Relaxed structures: P-3m1 PtSe2(0001) on R-3m KLaTe2(0001)

7 cells of PtSe2(0001) on 4 of KLaTe2(0001), with [41-50] along [1-210]; the film is strained by −4.9% and −4.9% in the plane and +8.0% along its normal. The learned potential PET-MAD placed the film on the substrate, for up to three pairs of terminations. DFT then relaxed up to 6 Å on each side of the interface, with the rest of the substrate held and the rest of the film rigid, and the same atoms of each slab alone.

The interface (12 K, 12 La, 21 Pt, 42 Se and 24 Te atoms), relaxed in r2SCAN+rVV10:
111
Lattice="-9.3835 0 0 4.6917 -8.1263 0 0 0 53.76" pbc="T T F"
K -2.374 -4.082 6.608
K -4.72 -0.019 6.608
Te -4.708 -5.43 8.532
Te 0.013 -5.412 8.496
Te -7.054 -1.367 8.532
Te -2.333 -1.349 8.496
La -2.369 -6.787 10.3
La 2.365 -6.765 10.278
La -4.714 -2.724 10.3
La 0.019 -2.702 10.278
Te -2.346 -4.063 12.058
Te 2.346 -4.063 12.058
Te -4.692 0 12.058
Te 0 0 12.058
K -4.692 -5.418 14.322
K 0 -5.418 14.322
K -7.038 -1.354 14.322
K -2.346 -1.354 14.322
Te -2.346 -6.772 16.586
Te 2.346 -6.772 16.586
Te -4.692 -2.709 16.586
Te 0 -2.709 16.586
La -2.346 -4.063 18.365
La 2.346 -4.063 18.365
La -4.692 0 18.365
La 0 0 18.365
Te -4.692 -5.418 20.145
Te 0 -5.418 20.145
Te -7.038 -1.354 20.145
Te -2.346 -1.354 20.145
K -2.346 -6.772 22.409
K 2.346 -6.772 22.409
K -4.692 -2.709 22.409
K 0 -2.709 22.409
Te -2.346 -4.063 24.672
Te 2.346 -4.063 24.672
Te -4.692 0 24.672
Te 0 0 24.672
La -4.72 -5.424 26.46
La 0.014 -5.407 26.464
La -7.055 -1.361 26.455
La -2.332 -1.344 26.468
Te -2.389 -6.775 28.204
Te 2.355 -6.761 28.228
Te -4.722 -2.719 28.215
Te 0.027 -2.694 28.214
K -0.06 -8.106 30.152
K -2.326 -4.046 30.151
Se 1.597 -7.743 32.934
Se -4.457 -6.57 32.88
Se -1.087 -5.432 32.909
Se 2.251 -4.25 32.89
Se -3.792 -3.074 32.929
Se -0.448 -1.94 32.893
Se -6.47 -0.781 32.911
Pt -0.429 -7.363 34.33
Pt 2.927 -6.18 34.315
Pt -3.113 -5.035 34.311
Pt 0.242 -3.87 34.311
Pt -5.803 -2.708 34.329
Pt -2.438 -1.55 34.343
Pt -8.485 -0.382 34.302
Se 3.602 -8.12 35.718
Se -2.453 -6.97 35.707
Se 0.916 -5.802 35.72
Se -5.117 -4.645 35.712
Se -1.767 -3.494 35.724
Se -7.817 -2.32 35.708
Se -4.459 -1.159 35.739
Se 1.599 -7.766 38.781
Se -4.433 -6.605 38.781
Se -1.082 -5.444 38.781
Se 2.269 -4.284 38.781
Se -3.763 -3.123 38.781
Se -0.412 -1.962 38.781
Se -6.444 -0.801 38.781
Pt -0.413 -7.379 40.2
Pt 2.938 -6.218 40.2
Pt -3.094 -5.058 40.2
Pt 0.258 -3.897 40.2
Pt -5.775 -2.736 40.2
Pt -2.424 -1.575 40.2
Pt -8.456 -0.414 40.2
Se -2.424 -6.991 41.62
Se 0.927 -5.83 41.62
Se -5.105 -4.669 41.62
Se -1.754 -3.509 41.62
Se -7.786 -2.348 41.62
Se -4.435 -1.187 41.62
Se -1.083 -0.026 41.62
Se 1.604 -7.763 44.503
Se -4.429 -6.602 44.503
Se -1.077 -5.441 44.503
Se 2.274 -4.28 44.503
Se -3.758 -3.119 44.503
Se -0.407 -1.958 44.503
Se -6.439 -0.797 44.503
Pt -0.407 -7.375 45.908
Pt 2.944 -6.214 45.908
Pt -3.088 -5.053 45.908
Pt 0.263 -3.892 45.908
Pt -5.769 -2.731 45.908
Pt -2.418 -1.57 45.908
Pt -8.45 -0.409 45.908
Se -2.418 -6.988 47.334
Se 0.933 -5.827 47.334
Se -5.099 -4.666 47.334
Se -1.748 -3.505 47.334
Se -7.78 -2.344 47.334
Se -4.428 -1.183 47.334
Se -1.077 -0.023 47.334

The strained slab of P-3m1 PtSe2(0001) alone (21 Pt and 42 Se atoms), relaxed in r2SCAN+rVV10:
63
Lattice="-9.3835 0 0 4.6917 -8.1263 0 0 0 28" pbc="T T F"
Se 1.561 -7.731 6.789
Se -4.472 -6.57 6.789
Se -1.121 -5.409 6.79
Se 2.231 -4.248 6.788
Se -3.802 -3.087 6.788
Se -0.451 -1.926 6.788
Se -6.483 -0.766 6.788
Pt -0.451 -7.345 8.198
Pt 2.901 -6.183 8.198
Pt -3.132 -5.022 8.198
Pt 0.22 -3.861 8.198
Pt -5.812 -2.701 8.198
Pt -2.461 -1.54 8.198
Pt -8.493 -0.379 8.198
Se 3.571 -8.118 9.594
Se -2.461 -6.957 9.594
Se 0.89 -5.796 9.594
Se -5.142 -4.635 9.595
Se -1.79 -3.475 9.594
Se -7.822 -2.313 9.595
Se -4.471 -1.153 9.595
Se 1.561 -7.734 12.58
Se -4.471 -6.573 12.58
Se -1.12 -5.412 12.58
Se 2.231 -4.251 12.58
Se -3.801 -3.09 12.58
Se -0.45 -1.929 12.58
Se -6.482 -0.768 12.58
Pt -0.451 -7.347 13.999
Pt 2.901 -6.186 13.999
Pt -3.132 -5.025 13.999
Pt 0.22 -3.864 13.999
Pt -5.813 -2.703 13.999
Pt -2.461 -1.542 13.999
Pt -8.494 -0.381 13.999
Se 3.571 -8.119 15.419
Se -2.462 -6.958 15.419
Se 0.889 -5.798 15.419
Se -5.143 -4.637 15.419
Se -1.791 -3.476 15.419
Se -7.824 -2.315 15.419
Se -4.473 -1.154 15.419
Se 1.566 -7.73 18.302
Se -4.467 -6.569 18.302
Se -1.115 -5.408 18.302
Se 2.236 -4.248 18.302
Se -3.796 -3.087 18.302
Se -0.445 -1.926 18.302
Se -6.477 -0.765 18.302
Pt -0.445 -7.342 19.707
Pt 2.906 -6.181 19.707
Pt -3.126 -5.02 19.707
Pt 0.225 -3.86 19.707
Pt -5.807 -2.699 19.707
Pt -2.456 -1.538 19.707
Pt -8.488 -0.377 19.707
Se 3.577 -8.116 21.133
Se -2.456 -6.955 21.133
Se 0.896 -5.794 21.133
Se -5.137 -4.633 21.133
Se -1.785 -3.473 21.133
Se -7.818 -2.312 21.133
Se -4.466 -1.151 21.133
